Relaxed structures from a DFT study of AsH3 adsorbed on bare anatase TiO2(101)

They can include metastable forms and reference structures, such as a clean host or a free molecule. Learned potentials proposed many of the starting structures, and made any amorphous part.

A slab (AsH3O96Ti48), relaxed in r2SCAN+rVV10 with the first 36 atoms held:
148
Lattice="11.3252 0 0 0 10.2475 0 0 0 30" pbc="T T F"
O 3.773 1.525 5
O 7.548 1.525 5
O 11.323 1.525 5
O 1.885 6.649 5
O 5.661 6.649 5
O 9.436 6.649 5
O 1.886 3.627 5.66
O 5.661 3.627 5.66
O 9.436 3.627 5.66
O 3.773 8.751 5.66
O 7.548 8.751 5.66
O 11.323 8.751 5.66
Ti 3.774 3.12 5.878
Ti 7.549 3.12 5.878
Ti 11.324 3.12 5.878
Ti 1.886 8.243 5.878
Ti 5.661 8.243 5.878
Ti 9.436 8.243 5.878
Ti 3.773 0.345 6.408
Ti 7.548 0.345 6.408
Ti 11.323 0.345 6.408
O 3.773 5.083 6.402
O 7.548 5.083 6.402
O 11.323 5.083 6.402
Ti 1.885 5.469 6.408
Ti 5.66 5.469 6.408
Ti 9.435 5.469 6.408
O 1.886 10.207 6.402
O 5.661 10.207 6.402
O 9.436 10.207 6.402
O 3.773 2.171 7.378
O 7.549 2.171 7.378
O 11.324 2.171 7.378
O 1.886 7.295 7.378
O 5.661 7.295 7.378
O 9.436 7.295 7.378
O 7.548 10.165 8.449
O 1.886 5.037 8.456
O 5.66 5.039 8.451
O 9.437 5.039 8.451
O 3.773 10.165 8.45
O 11.323 10.165 8.45
Ti -0.001 1.671 9.32
Ti 3.772 1.671 9.32
Ti 7.548 1.671 9.32
Ti 1.886 6.784 9.321
Ti 5.661 6.793 9.322
Ti 9.436 6.793 9.322
O 1.886 2.07 9.372
O 5.661 2.07 9.37
O 9.436 2.07 9.37
O -0.001 7.191 9.371
O 3.773 7.191 9.371
O 7.548 7.192 9.369
O 3.773 3.564 9.948
O 7.548 3.565 9.946
O 11.324 3.564 9.948
O 1.886 8.688 9.938
O 5.66 8.688 9.939
O 9.436 8.688 9.939
Ti 1.886 3.948 10.008
Ti 5.66 3.951 9.992
Ti 9.436 3.951 9.992
Ti 0.001 9.072 9.987
Ti 3.771 9.072 9.987
Ti 7.548 9.074 9.986
O 0.001 0.609 10.844
O 3.77 0.609 10.844
O 7.548 0.608 10.842
O 1.886 5.729 10.848
O 5.662 5.732 10.844
O 9.435 5.732 10.844
O 1.886 3.519 11.98
O 5.657 3.527 11.962
O 9.44 3.527 11.962
O 0 8.651 11.953
O 3.772 8.651 11.953
O 7.548 8.651 11.955
Ti 0 0.191 12.806
Ti 3.772 0.191 12.806
Ti 7.548 0.188 12.808
Ti 1.886 5.294 12.819
Ti 5.661 5.31 12.815
Ti 9.436 5.31 12.815
O 1.886 0.573 12.872
O 5.66 0.576 12.857
O 9.437 0.576 12.857
O -0.001 5.693 12.86
O 3.773 5.693 12.86
O 7.548 5.694 12.86
O 7.548 2.069 13.428
O 1.886 7.19 13.43
O 5.661 7.19 13.43
O 9.436 7.19 13.43
O 3.773 2.063 13.454
O 11.324 2.063 13.454
Ti 1.886 2.461 13.534
Ti 5.661 2.468 13.485
Ti 9.435 2.468 13.485
Ti 0.002 7.587 13.471
Ti 3.77 7.587 13.471
Ti 7.548 7.592 13.477
O 3.778 9.341 14.342
O 7.548 9.345 14.344
O 11.319 9.341 14.341
O 1.886 4.227 14.367
O 5.659 4.225 14.355
O 9.438 4.225 14.355
O 5.68 1.978 15.429
O 9.416 1.978 15.429
O 3.773 7.094 15.421
O 7.548 7.093 15.427
O 11.324 7.094 15.421
O 1.886 1.977 15.478
Ti 1.886 3.788 16.411
Ti 5.658 3.805 16.398
Ti 9.439 3.805 16.398
O 3.773 4.195 16.402
O 7.548 4.194 16.399
O 11.324 4.195 16.401
Ti 3.774 8.936 16.363
Ti 7.548 8.919 16.388
Ti 11.323 8.936 16.363
O 1.886 9.332 16.365
O 5.665 9.313 16.373
O 9.431 9.313 16.373
Ti 5.67 1.024 16.923
Ti 9.426 1.024 16.923
Ti 7.548 6.147 16.928
Ti 0.004 6.157 16.926
Ti 3.768 6.157 16.926
Ti 1.886 1.01 17.024
O 3.793 0.523 17.132
O 11.303 0.523 17.132
O 7.548 0.51 17.166
O 5.659 5.649 17.156
O 9.438 5.649 17.156
O 1.886 5.655 17.161
O 5.658 2.622 17.805
O 9.439 2.622 17.805
O 1.886 2.651 17.843
O 7.548 7.749 17.803
O 0.008 7.768 17.792
O 3.763 7.768 17.792
As 1.885 10.13 19.694
H 1.876 8.655 19.971
H 0.77 0.239 20.642
H 3.004 0.227 20.641

A slab (AsH3O96Ti48), relaxed in r2SCAN+rVV10 with the first 36 atoms held:
148
Lattice="11.3252 0 0 0 10.2475 0 0 0 30" pbc="T T F"
O 3.773 1.525 5
O 7.548 1.525 5
O 11.323 1.525 5
O 1.885 6.649 5
O 5.661 6.649 5
O 9.436 6.649 5
O 1.886 3.627 5.66
O 5.661 3.627 5.66
O 9.436 3.627 5.66
O 3.773 8.751 5.66
O 7.548 8.751 5.66
O 11.323 8.751 5.66
Ti 3.774 3.12 5.878
Ti 7.549 3.12 5.878
Ti 11.324 3.12 5.878
Ti 1.886 8.243 5.878
Ti 5.661 8.243 5.878
Ti 9.436 8.243 5.878
Ti 3.773 0.345 6.408
Ti 7.548 0.345 6.408
Ti 11.323 0.345 6.408
O 3.773 5.083 6.402
O 7.548 5.083 6.402
O 11.323 5.083 6.402
Ti 1.885 5.469 6.408
Ti 5.66 5.469 6.408
Ti 9.435 5.469 6.408
O 1.886 10.207 6.402
O 5.661 10.207 6.402
O 9.436 10.207 6.402
O 3.773 2.171 7.378
O 7.549 2.171 7.378
O 11.324 2.171 7.378
O 1.886 7.295 7.378
O 5.661 7.295 7.378
O 9.436 7.295 7.378
O 7.548 10.165 8.449
O 1.886 5.037 8.456
O 5.66 5.039 8.451
O 9.437 5.039 8.451
O 3.774 10.165 8.45
O 11.323 10.165 8.45
Ti -0.001 1.671 9.32
Ti 3.773 1.671 9.32
Ti 7.549 1.671 9.32
Ti 1.886 6.784 9.321
Ti 5.661 6.793 9.322
Ti 9.436 6.793 9.322
O 1.886 2.07 9.372
O 5.661 2.071 9.37
O 9.436 2.07 9.37
O -0.001 7.191 9.371
O 3.773 7.191 9.371
O 7.549 7.192 9.369
O -0.001 3.564 9.948
O 3.773 3.564 9.948
O 7.548 3.565 9.946
O 1.886 8.688 9.938
O 5.661 8.688 9.939
O 9.436 8.688 9.939
Ti 1.886 3.948 10.007
Ti 5.66 3.951 9.992
Ti 9.436 3.951 9.992
Ti 0.001 9.072 9.987
Ti 3.771 9.072 9.987
Ti 7.549 9.074 9.986
O 0.002 0.609 10.844
O 3.771 0.609 10.845
O 7.548 0.608 10.842
O 1.886 5.729 10.848
O 5.662 5.732 10.844
O 9.435 5.732 10.844
O 1.886 3.519 11.98
O 5.657 3.527 11.962
O 9.44 3.527 11.962
O 0 8.651 11.953
O 3.772 8.652 11.953
O 7.549 8.651 11.955
Ti 0 0.191 12.806
Ti 3.772 0.191 12.806
Ti 7.549 0.188 12.808
Ti 1.886 5.294 12.819
Ti 5.661 5.31 12.815
Ti 9.436 5.31 12.815
O 1.886 0.574 12.872
O 5.66 0.576 12.857
O 9.437 0.576 12.857
O -0.001 5.693 12.86
O 3.773 5.693 12.86
O 7.549 5.694 12.86
O 7.549 2.069 13.428
O 1.886 7.19 13.43
O 5.661 7.19 13.43
O 9.436 7.19 13.43
O 3.773 2.063 13.454
O 11.324 2.063 13.453
Ti 1.886 2.461 13.534
Ti 5.662 2.468 13.485
Ti 9.436 2.468 13.485
Ti 0.002 7.587 13.472
Ti 3.77 7.587 13.471
Ti 7.549 7.592 13.477
O 3.779 9.341 14.342
O 7.549 9.345 14.344
O 11.319 9.341 14.342
O 1.886 4.227 14.367
O 5.66 4.225 14.355
O 9.438 4.225 14.355
O 5.682 1.979 15.428
O 9.418 1.978 15.429
O -0.001 7.094 15.421
O 3.773 7.094 15.421
O 7.548 7.093 15.427
O 1.885 1.977 15.478
Ti 1.886 3.788 16.411
Ti 5.658 3.805 16.398
Ti 9.44 3.805 16.398
O -0.001 4.195 16.402
O 3.773 4.195 16.401
O 7.549 4.194 16.399
Ti 3.774 8.936 16.363
Ti 7.549 8.919 16.388
Ti 11.323 8.935 16.363
O 1.886 9.332 16.365
O 5.666 9.313 16.373
O 9.432 9.313 16.373
Ti 5.671 1.024 16.922
Ti 9.426 1.024 16.923
Ti 7.549 6.147 16.928
Ti 0.004 6.157 16.926
Ti 3.768 6.158 16.926
Ti 1.885 1.01 17.023
O 3.794 0.524 17.13
O 11.304 0.523 17.134
O 7.549 0.511 17.166
O 5.659 5.649 17.157
O 9.438 5.649 17.156
O 1.886 5.655 17.16
O 5.658 2.622 17.804
O 9.439 2.622 17.805
O 1.886 2.651 17.842
O 7.549 7.749 17.803
O 0.009 7.767 17.792
O 3.763 7.768 17.792
As 1.9 10.132 19.693
H 1.865 8.657 19.972
H 3.048 0.203 20.615
H 0.816 0.266 20.666

A slab (AsH3O96Ti48), relaxed in r2SCAN+rVV10 with the first 36 atoms held:
148
Lattice="11.3252 0 0 0 10.2475 0 0 0 30" pbc="T T F"
O 3.773 1.525 5
O 7.548 1.525 5
O 11.323 1.525 5
O 1.885 6.649 5
O 5.661 6.649 5
O 9.436 6.649 5
O 1.886 3.627 5.66
O 5.661 3.627 5.66
O 9.436 3.627 5.66
O 3.773 8.751 5.66
O 7.548 8.751 5.66
O 11.323 8.751 5.66
Ti 3.774 3.12 5.878
Ti 7.549 3.12 5.878
Ti 11.324 3.12 5.878
Ti 1.886 8.243 5.878
Ti 5.661 8.243 5.878
Ti 9.436 8.243 5.878
Ti 3.773 0.345 6.408
Ti 7.548 0.345 6.408
Ti 11.323 0.345 6.408
O 3.773 5.083 6.402
O 7.548 5.083 6.402
O 11.323 5.083 6.402
Ti 1.885 5.469 6.408
Ti 5.66 5.469 6.408
Ti 9.435 5.469 6.408
O 1.886 10.207 6.402
O 5.661 10.207 6.402
O 9.436 10.207 6.402
O 3.773 2.171 7.378
O 7.549 2.171 7.378
O 11.324 2.171 7.378
O 1.886 7.295 7.378
O 5.661 7.295 7.378
O 9.436 7.295 7.378
O 11.323 10.165 8.449
O 1.887 5.039 8.451
O 5.661 5.037 8.456
O 9.435 5.039 8.451
O 3.773 10.165 8.45
O 7.548 10.165 8.45
Ti 3.774 1.671 9.32
Ti 7.548 1.671 9.32
Ti 11.324 1.671 9.32
Ti 1.886 6.793 9.322
Ti 5.661 6.784 9.321
Ti 9.436 6.793 9.322
O 1.886 2.07 9.371
O 5.661 2.07 9.372
O 9.436 2.07 9.37
O 3.774 7.191 9.371
O 7.548 7.191 9.371
O 11.324 7.192 9.369
O 3.774 3.564 9.948
O 7.548 3.564 9.948
O 11.324 3.565 9.946
O 1.886 8.688 9.939
O 5.661 8.688 9.938
O 9.436 8.688 9.939
Ti 5.661 3.948 10.007
Ti 1.886 3.951 9.992
Ti 9.436 3.951 9.992
Ti 3.776 9.072 9.987
Ti 7.546 9.072 9.987
Ti 11.324 9.074 9.986
O 3.777 0.609 10.844
O 7.545 0.609 10.845
O 11.324 0.608 10.842
O 1.885 5.732 10.844
O 5.661 5.729 10.848
O 9.437 5.732 10.844
O 1.89 3.527 11.962
O 5.661 3.519 11.98
O 9.432 3.527 11.962
O 3.775 8.651 11.953
O 7.547 8.652 11.953
O 11.324 8.651 11.955
Ti 3.775 0.191 12.806
Ti 7.547 0.191 12.806
Ti 11.324 0.188 12.808
Ti 1.886 5.31 12.815
Ti 5.661 5.294 12.819
Ti 9.436 5.31 12.815
O 1.887 0.576 12.857
O 5.661 0.574 12.872
O 9.435 0.576 12.857
O 3.774 5.693 12.86
O 7.548 5.693 12.86
O 11.324 5.694 12.861
O 11.324 2.069 13.428
O 1.886 7.19 13.43
O 5.661 7.19 13.43
O 9.436 7.19 13.43
O 3.774 2.063 13.454
O 7.548 2.063 13.454
Ti 1.886 2.468 13.485
Ti 5.661 2.461 13.534
Ti 9.437 2.468 13.485
Ti 3.777 7.587 13.471
Ti 7.545 7.587 13.471
Ti 11.324 7.592 13.477
O 3.769 9.341 14.342
O 7.553 9.341 14.342
O 11.323 9.345 14.345
O 1.888 4.225 14.355
O 5.661 4.227 14.367
O 9.435 4.225 14.355
O 1.867 1.978 15.429
O 9.456 1.978 15.429
O 3.774 7.094 15.421
O 7.548 7.094 15.422
O 11.324 7.093 15.428
O 5.66 1.977 15.478
Ti 1.889 3.805 16.398
Ti 5.661 3.788 16.411
Ti 9.433 3.805 16.398
O 3.774 4.195 16.402
O 7.548 4.195 16.401
O 11.324 4.194 16.399
Ti -0.001 8.919 16.388
Ti 3.774 8.936 16.364
Ti 7.55 8.936 16.362
O 1.881 9.313 16.373
O 5.661 9.332 16.365
O 9.44 9.313 16.373
Ti 1.877 1.024 16.923
Ti 9.446 1.024 16.922
Ti 11.324 6.147 16.928
Ti 3.779 6.157 16.926
Ti 7.543 6.158 16.927
Ti 5.662 1.01 17.024
O 3.753 0.523 17.133
O 7.569 0.524 17.131
O 11.324 0.511 17.166
O 1.888 5.649 17.156
O 9.434 5.649 17.157
O 5.661 5.655 17.161
O 1.889 2.623 17.805
O 9.433 2.622 17.804
O 5.662 2.651 17.843
O 11.324 7.749 17.803
O 3.784 7.767 17.792
O 7.538 7.768 17.792
As 5.666 10.131 19.693
H 5.632 8.656 19.969
H 6.803 0.205 20.627
H 4.569 0.261 20.653

A slab (AsH3O96Ti48), relaxed in r2SCAN+rVV10 with the first 36 atoms held:
148
Lattice="11.3252 0 0 0 10.2475 0 0 0 30" pbc="T T F"
O 3.773 1.525 5
O 7.548 1.525 5
O 11.323 1.525 5
O 1.885 6.649 5
O 5.661 6.649 5
O 9.436 6.649 5
O 1.886 3.627 5.66
O 5.661 3.627 5.66
O 9.436 3.627 5.66
O 3.773 8.751 5.66
O 7.548 8.751 5.66
O 11.323 8.751 5.66
Ti 3.774 3.12 5.878
Ti 7.549 3.12 5.878
Ti 11.324 3.12 5.878
Ti 1.886 8.243 5.878
Ti 5.661 8.243 5.878
Ti 9.436 8.243 5.878
Ti 3.773 0.345 6.408
Ti 7.548 0.345 6.408
Ti 11.323 0.345 6.408
O 3.773 5.083 6.402
O 7.548 5.083 6.402
O 11.323 5.083 6.402
Ti 1.885 5.469 6.408
Ti 5.66 5.469 6.408
Ti 9.435 5.469 6.408
O 1.886 10.207 6.402
O 5.661 10.207 6.402
O 9.436 10.207 6.402
O 3.773 2.171 7.378
O 7.549 2.171 7.378
O 11.324 2.171 7.378
O 1.886 7.295 7.378
O 5.661 7.295 7.378
O 9.436 7.295 7.378
O 1.886 5.039 8.453
O 5.66 5.039 8.451
O 9.436 5.039 8.451
O 3.773 10.164 8.451
O 7.548 10.164 8.451
O 11.323 10.164 8.451
Ti 3.773 1.669 9.321
Ti 7.549 1.669 9.321
Ti 11.324 1.669 9.321
Ti 1.886 6.79 9.322
Ti 5.661 6.792 9.322
Ti 9.436 6.792 9.322
O 1.886 2.069 9.371
O 5.661 2.069 9.371
O 9.436 2.069 9.371
O 3.773 7.192 9.371
O 7.548 7.192 9.37
O 11.324 7.192 9.371
O 3.773 3.564 9.945
O 7.548 3.564 9.945
O 11.324 3.564 9.945
O 1.886 8.688 9.941
O 5.661 8.688 9.942
O 9.436 8.688 9.942
Ti 1.886 3.95 9.995
Ti 5.661 3.951 9.991
Ti 9.436 3.951 9.991
Ti -0.001 9.074 9.99
Ti 3.773 9.073 9.989
Ti 7.549 9.074 9.989
O -0.001 0.608 10.845
O 3.772 0.608 10.845
O 7.548 0.607 10.844
O 1.886 5.73 10.846
O 5.662 5.731 10.844
O 9.436 5.732 10.845
O 1.886 3.522 11.967
O 5.659 3.525 11.961
O 9.438 3.526 11.961
O -0.001 8.649 11.958
O 3.773 8.649 11.956
O 7.549 8.649 11.959
Ti 3.773 0.187 12.81
Ti 7.549 0.185 12.812
Ti 11.324 0.185 12.812
Ti 1.885 5.303 12.816
Ti 5.662 5.307 12.815
Ti 9.436 5.308 12.815
O 1.886 0.571 12.865
O 5.66 0.572 12.86
O 9.436 0.572 12.86
O 3.773 5.693 12.859
O 7.549 5.693 12.861
O 11.324 5.693 12.861
O 3.773 2.063 13.446
O 7.549 2.066 13.431
O 11.323 2.064 13.442
O 1.886 7.188 13.435
O 5.661 7.189 13.433
O 9.436 7.189 13.435
Ti 1.885 2.465 13.499
Ti 5.661 2.466 13.485
Ti 9.436 2.466 13.485
Ti -0.001 7.588 13.481
Ti 3.773 7.587 13.477
Ti 7.549 7.59 13.483
O 3.775 9.34 14.346
O 7.548 9.343 14.35
O 11.322 9.341 14.348
O 1.886 4.221 14.357
O 5.66 4.221 14.353
O 9.437 4.221 14.353
O 1.879 1.969 15.448
O 5.676 1.972 15.431
O 9.427 1.97 15.43
O 3.774 7.09 15.426
O 7.548 7.09 15.431
O 11.323 7.09 15.428
Ti 1.886 3.794 16.403
Ti 5.659 3.798 16.397
Ti 9.437 3.798 16.397
O -0.001 4.187 16.396
O 3.773 4.19 16.393
O 7.548 4.188 16.395
Ti 3.773 8.927 16.376
Ti 7.548 8.918 16.395
Ti 11.322 8.923 16.386
O 1.885 9.315 16.38
O 5.663 9.308 16.385
O 9.434 9.309 16.384
Ti 5.665 1.02 16.929
Ti 9.432 1.019 16.929
Ti 0 6.147 16.931
Ti 3.772 6.15 16.93
Ti 7.548 6.143 16.931
Ti 1.886 1.017 16.957
O 3.781 0.521 17.12
O 11.315 0.518 17.141
O 7.549 0.511 17.16
O 1.886 5.642 17.159
O 5.659 5.642 17.157
O 9.437 5.641 17.155
O 1.891 2.627 17.819
O 5.656 2.62 17.805
O 9.437 2.62 17.804
O 0.003 7.75 17.801
O 7.549 7.744 17.805
O 3.764 7.756 17.798
H 1.609 10.198 19.116
As 2.633 9.92 20.219
H 2.052 8.532 20.392
H 1.67 0.26 21.237
